Relaxed structures: Fm-3m YN(100) on P42/mnm MgSb2O6(001)

2 cells of YN(100) on 1 of MgSb2O6(001), with [010] along [100]; the film is strained by −4.8% and −4.8% in the plane and +2.1% along its normal. The learned potential PET-MAD placed the film on the substrate, for up to three pairs of terminations. DFT then relaxed up to 6 Å on each side of the interface, with the rest of the substrate held and the rest of the film rigid, and the same atoms of each slab alone.

The interface (4 Mg, 20 N, 24 O, 8 Sb and 20 Y atoms), relaxed in r2SCAN+rVV10:
76
Lattice="4.6503 0 0 0 4.6503 0 0 0 56" pbc="T T F"
O 1.28 1.277 6.91
O 3.373 3.37 6.907
Sb 0 0 7.347
Mg 2.325 2.324 8.521
O 3.736 0.913 8.823
O 0.914 3.735 8.822
O 1.405 1.403 10.319
O 3.245 3.246 10.318
Sb 0.001 4.649 10.358
O 3.729 0.924 11.823
Sb 2.326 2.325 11.817
O 0.923 3.727 11.824
Mg 0 0 13.387
O 1.437 1.437 13.387
O 3.213 3.213 13.387
Sb 2.325 2.325 14.937
O 3.729 0.921 14.972
O 0.921 3.729 14.972
O 1.404 1.404 16.428
O 3.246 3.246 16.428
Sb 0 0 16.463
O 3.762 0.888 18.014
Mg 2.325 2.325 18.014
O 0.888 3.762 18.014
O 1.398 1.398 19.576
O 3.247 3.248 19.59
Sb 4.647 4.647 19.575
Sb 2.312 2.312 21.046
O 3.742 0.937 21.065
O 0.937 3.742 21.065
O 1.46 1.46 22.62
O 3.267 3.267 22.555
Mg 0.033 0.034 22.794
Sb 2.446 2.446 24.085
O 3.475 0.84 24.334
O 0.84 3.476 24.334
N 2.832 2.833 26.158
Y 2.884 0.5 26.517
Y 0.5 2.885 26.517
N 0.588 0.589 26.864
Y 0.544 0.545 29.108
N 2.875 0.532 29.163
N 0.531 2.876 29.163
Y 2.86 2.861 29.268
N 0.542 0.543 31.687
Y 2.866 0.542 31.687
Y 0.541 2.867 31.687
N 2.867 2.868 31.687
Y 0.541 0.542 34.181
N 2.867 0.543 34.182
N 0.542 2.868 34.182
Y 2.866 2.867 34.181
N 0.542 0.543 36.676
Y 2.866 0.542 36.675
Y 0.541 2.867 36.675
N 2.867 2.868 36.676
Y 0.541 0.542 39.17
N 2.867 0.543 39.17
N 0.542 2.868 39.17
Y 2.866 2.867 39.17
N 0.542 0.543 41.665
Y 2.866 0.542 41.664
Y 0.541 2.867 41.664
N 2.867 2.868 41.665
Y 0.541 0.542 44.158
N 2.867 0.543 44.159
N 0.542 2.868 44.159
Y 2.866 2.867 44.158
N 0.541 0.543 46.672
Y 2.866 0.54 46.664
Y 0.541 2.865 46.664
N 2.866 2.868 46.672
Y 0.54 0.539 49.127
N 2.865 0.54 49.054
N 0.54 2.865 49.054
Y 2.866 2.864 49.127

The strained slab of Fm-3m YN(100) alone (20 N and 20 Y atoms), relaxed in r2SCAN+rVV10:
40
Lattice="4.6503 0 0 0 4.6503 0 0 0 35.84" pbc="T T F"
Y 2.855 0.532 6.713
Y 0.529 2.857 6.713
N 0.529 0.532 6.782
N 2.854 2.857 6.782
Y 0.529 0.532 9.177
N 2.855 0.532 9.155
N 0.529 2.858 9.155
Y 2.855 2.857 9.177
N 0.53 0.534 11.684
Y 2.854 0.532 11.684
Y 0.529 2.858 11.684
N 2.855 2.859 11.684
Y 0.529 0.532 14.178
N 2.855 0.534 14.179
N 0.53 2.859 14.179
Y 2.854 2.858 14.178
N 0.53 0.534 16.673
Y 2.854 0.532 16.672
Y 0.529 2.858 16.672
N 2.855 2.859 16.673
Y 0.529 0.532 19.167
N 2.855 0.534 19.167
N 0.53 2.859 19.167
Y 2.854 2.858 19.167
N 0.53 0.534 21.662
Y 2.854 0.532 21.661
Y 0.529 2.858 21.661
N 2.855 2.859 21.662
Y 0.529 0.532 24.156
N 2.855 0.534 24.156
N 0.53 2.859 24.156
Y 2.854 2.858 24.156
N 0.529 0.534 26.669
Y 2.855 0.531 26.661
Y 0.53 2.856 26.661
N 2.854 2.859 26.669
Y 0.529 0.529 29.125
N 2.854 0.531 29.051
N 0.529 2.856 29.051
Y 2.854 2.855 29.125
